Relaxed structures: I4/mmm Sr2TiO4(001) on Fd-3m Ge(100)

5 cells of Sr2TiO4(001) on 5 of Ge(100), with [210] along [01-3]; the film is strained by +3.1% and +3.1% in the plane and −1.7% along its normal. The learned potential PET-MAD placed the film on the substrate, for up to three pairs of terminations. DFT then relaxed up to 6 Å on each side of the interface, with the rest of the substrate held and the rest of the film rigid, and the same atoms of each slab alone.

The interface (80 Ge, 10 H, 60 O, 30 Sr and 15 Ti atoms), relaxed in r2SCAN+rVV10:
195
Lattice="4.0008 8.0016 0 -8.0016 4.0008 0 0 0 53.76" pbc="T T F"
H -2.807 2.016 6.542
H -1.188 2.007 6.547
H -6.807 6.016 6.542
H -5.189 6.008 6.547
H -2.807 6.016 6.542
H -1.188 6.008 6.547
H 1.194 6.016 6.542
H 2.812 6.008 6.547
H -2.807 10.017 6.542
H -1.188 10.009 6.547
Ge -3.996 2.009 7.487
Ge 0.005 2.009 7.487
Ge -3.996 6.01 7.487
Ge 0.005 6.01 7.487
Ge -3.996 10.011 7.487
Ge 0.003 0.008 8.864
Ge -3.997 4.009 8.864
Ge 0.003 4.009 8.864
Ge -3.997 8.01 8.864
Ge 0.003 8.01 8.864
Ge -5.998 4.005 10.273
Ge -1.997 4.005 10.273
Ge 2.004 4.005 10.273
Ge -1.997 8.006 10.273
Ge 2.004 8.006 10.273
Ge -1.999 2.005 11.694
Ge -6 6.005 11.694
Ge -1.999 6.005 11.694
Ge 2.001 6.005 11.694
Ge -2 10.006 11.694
Ge -4.001 2 13.111
Ge 0 2 13.111
Ge -4.001 6.001 13.111
Ge 0 6.001 13.111
Ge -4.001 10.002 13.111
Ge 0 0 14.525
Ge -4.001 4.001 14.525
Ge 0 4.001 14.525
Ge -4.001 8.002 14.525
Ge 0 8.002 14.525
Ge -6.001 4.001 15.94
Ge -2 4.001 15.94
Ge 2 4.001 15.94
Ge -2 8.002 15.94
Ge 2 8.002 15.94
Ge -2 2 17.354
Ge -6.001 6.001 17.354
Ge -2 6.001 17.354
Ge 2 6.001 17.354
Ge -2 10.002 17.354
Ge -4.001 2 18.769
Ge 0 2 18.769
Ge -4.001 6.001 18.769
Ge 0 6.001 18.769
Ge -4.001 10.002 18.769
Ge 0 0 20.183
Ge -4.001 4.001 20.183
Ge 0 4.001 20.183
Ge -4.001 8.002 20.183
Ge 0 8.002 20.183
Ge -6.001 4.001 21.598
Ge -2 4.001 21.598
Ge 2 4.001 21.598
Ge -2 8.002 21.598
Ge 2 8.002 21.598
Ge -2 2 23.012
Ge -6.001 6.001 23.012
Ge -2 6.001 23.012
Ge 2 6.001 23.012
Ge -2 10.002 23.012
Ge 0.009 1.934 24.427
Ge -4.007 2.064 24.407
Ge 0.009 6.101 24.398
Ge -3.994 9.95 24.428
Ge -4.028 6.021 24.483
Ge 0.032 4.039 25.66
Ge -0.029 8.116 25.832
Ge -4.066 4.003 25.906
Ge -4.039 8.021 25.943
Ge -4.037 11.898 25.914
Ge -1.925 3.974 27.061
Ge 1.883 4.104 27.333
Ge -2 8.006 27.305
Ge 1.935 8.053 27.338
Ge -6 3.723 27.48
Ge -6.99 5.908 27.949
Ge -1.379 2.109 28.539
Ge -1.58 5.888 28.464
Ge 0.877 6.136 28.61
Ge -1.24 9.732 28.992
O 1.11 6.196 30.436
O -2.059 9.585 30.704
Sr 0.322 3.697 30.977
Sr -5.414 4.397 31.02
Sr -4.528 9.967 31.047
O -0.128 0.475 31.085
O -2.903 4.065 31.057
O -5.091 7.122 31.057
Sr 1.161 9.07 31.055
Sr -2.435 6.79 31.157
O -0.625 7.89 32.661
O -1.393 2.353 32.779
Ti -2.573 3.959 32.793
O -1.003 5.164 32.753
Ti -0.152 0.778 32.868
O -4.239 2.662 32.87
O 1.708 4.787 32.92
O -6.64 5.929 32.945
Ti -5.017 7.17 32.913
O 2.113 7.506 32.912
O -3.445 8.375 32.914
O -3.851 5.598 33.01
Ti 0.589 6.373 33.034
Ti -1.774 9.572 32.977
O -2.94 11.095 33.022
Sr 0.158 3.495 34.657
Sr -5.353 4.394 34.661
Sr -2.256 6.724 34.671
Sr 1.062 9.234 34.664
Sr -4.606 9.959 34.655
O 0.447 6.392 34.846
O -1.715 9.38 34.829
O -0.314 0.717 34.873
O -2.615 3.912 34.853
O -5.101 7.22 34.899
O 0.175 3.543 37.111
O -5.426 4.343 37.111
O -2.226 6.744 37.111
O 0.975 9.144 37.111
O -4.626 9.944 37.111
Sr -0.224 0.746 37.292
Sr -2.624 3.946 37.292
Sr 0.577 6.347 37.292
Sr -5.025 7.147 37.292
Sr -1.824 9.548 37.292
O -1.425 2.344 39.068
O -4.227 2.744 39.067
Ti 0.176 3.546 39.068
Ti -5.425 4.346 39.068
O 1.775 4.744 39.068
O -1.026 5.145 39.067
O -3.826 5.544 39.068
O -6.628 5.945 39.067
Ti -2.224 6.747 39.068
O 2.174 7.545 39.067
O -0.625 7.945 39.068
O -3.427 8.346 39.067
Ti 0.976 9.147 39.068
Ti -4.625 9.947 39.068
O -3.026 11.145 39.068
Sr -0.224 0.745 40.844
Sr -2.624 3.946 40.844
Sr 0.577 6.346 40.844
Sr -5.024 7.146 40.844
Sr -1.824 9.547 40.844
O 0.175 3.545 41.025
O -5.426 4.345 41.025
O -2.225 6.745 41.025
O 0.975 9.146 41.025
O -4.626 9.946 41.025
O -0.285 0.695 43.292
O -2.685 3.896 43.292
O 0.515 6.296 43.292
O -5.086 7.096 43.292
O -1.885 9.497 43.292
Sr 0.219 3.583 43.465
Sr -5.382 4.383 43.465
Sr -2.181 6.784 43.465
Sr 1.019 9.184 43.465
Sr -4.582 9.984 43.465
Ti -0.168 0.792 45.266
O -1.419 2.349 45.254
O -4.258 2.721 45.254
Ti -2.568 3.992 45.266
O 1.782 4.749 45.254
O -1.057 5.122 45.254
O -3.82 5.549 45.254
O -6.658 5.922 45.254
Ti 0.633 6.393 45.266
Ti -4.969 7.193 45.266
O 2.144 7.522 45.254
O -0.619 7.95 45.254
O -3.457 8.322 45.254
Ti -1.768 9.594 45.266
O -3.019 11.15 45.254
Sr 0.268 3.617 46.978
Sr -5.334 4.417 46.978
Sr -2.133 6.818 46.978
Sr 1.068 9.218 46.978
Sr -4.533 10.018 46.978
O -0.318 0.671 47.166
O -2.719 3.871 47.166
O 0.482 6.272 47.166
O -5.119 7.072 47.166
O -1.918 9.473 47.166

The strained slab of I4/mmm Sr2TiO4(001) alone (60 O, 30 Sr and 15 Ti atoms), relaxed in r2SCAN+rVV10:
105
Lattice="4.0008 8.0016 0 -8.0016 4.0008 0 0 0 30.24" pbc="T T F"
O -0.224 0.675 7.027
O -2.614 3.876 7.029
O 0.587 6.277 7.029
O -5.007 7.073 7.027
O -1.807 9.473 7.028
Sr 0.16 3.675 7.223
Sr -5.429 4.474 7.222
Sr -2.235 6.874 7.222
Sr 0.967 9.274 7.222
Sr -4.64 10.077 7.222
Ti -0.224 0.852 8.928
O -1.403 2.353 8.942
O -4.246 2.768 8.94
Ti -2.625 4.052 8.932
O 1.798 4.752 8.937
O -1.046 5.169 8.94
O -3.803 5.552 8.943
O -6.647 5.968 8.934
Ti 0.575 6.454 8.932
Ti -5.025 7.253 8.928
O 2.154 7.569 8.942
O -0.603 7.953 8.944
O -3.446 8.37 8.938
Ti -1.825 9.654 8.928
O -3.003 11.154 8.934
Sr 0.177 3.626 10.737
Sr -5.429 4.426 10.737
Sr -2.227 6.827 10.737
Sr 0.975 9.229 10.737
Sr -4.625 10.028 10.737
O -0.214 0.703 10.902
O -2.619 3.903 10.904
O 0.582 6.3 10.904
O -5.022 7.105 10.902
O -1.822 9.508 10.903
O 0.179 3.571 13.165
O -5.423 4.371 13.165
O -2.222 6.771 13.165
O 0.979 9.172 13.165
O -4.622 9.972 13.165
Sr -0.22 0.774 13.345
Sr -2.62 3.974 13.345
Sr 0.58 6.375 13.345
Sr -5.021 7.175 13.345
Sr -1.82 9.575 13.345
O -1.422 2.371 15.121
O -4.223 2.772 15.12
Ti 0.18 3.574 15.122
Ti -5.422 4.374 15.122
O 1.779 4.772 15.121
O -1.023 5.173 15.12
O -3.822 5.572 15.121
O -6.624 5.973 15.12
Ti -2.221 6.774 15.122
O 2.178 7.573 15.12
O -0.622 7.973 15.121
O -3.423 8.373 15.12
Ti 0.98 9.175 15.122
Ti -4.621 9.975 15.122
O -3.022 11.173 15.121
Sr -0.22 0.773 16.897
Sr -2.62 3.974 16.897
Sr 0.58 6.374 16.897
Sr -5.021 7.174 16.897
Sr -1.82 9.575 16.897
O 0.179 3.572 17.078
O -5.423 4.373 17.078
O -2.222 6.773 17.078
O 0.979 9.174 17.078
O -4.622 9.974 17.078
O -0.281 0.723 19.345
O -2.682 3.924 19.345
O 0.519 6.324 19.345
O -5.082 7.124 19.345
O -1.882 9.525 19.345
Sr 0.223 3.611 19.518
Sr -5.379 4.411 19.518
Sr -2.178 6.811 19.518
Sr 1.023 9.212 19.518
Sr -4.578 10.012 19.518
Ti -0.164 0.82 21.32
O -1.415 2.376 21.308
O -4.254 2.749 21.307
Ti -2.564 4.02 21.32
O 1.785 4.777 21.308
O -1.053 5.149 21.307
O -3.816 5.577 21.308
O -6.654 5.95 21.307
Ti 0.636 6.421 21.32
Ti -4.965 7.221 21.32
O 2.147 7.55 21.307
O -0.615 7.977 21.308
O -3.454 8.35 21.307
Ti -1.764 9.621 21.32
O -3.016 11.178 21.308
Sr 0.271 3.645 23.032
Sr -5.33 4.445 23.032
Sr -2.129 6.846 23.032
Sr 1.071 9.246 23.032
Sr -4.53 10.046 23.032
O -0.314 0.699 23.22
O -2.715 3.899 23.22
O 0.486 6.3 23.22
O -5.115 7.1 23.22
O -1.915 9.5 23.22
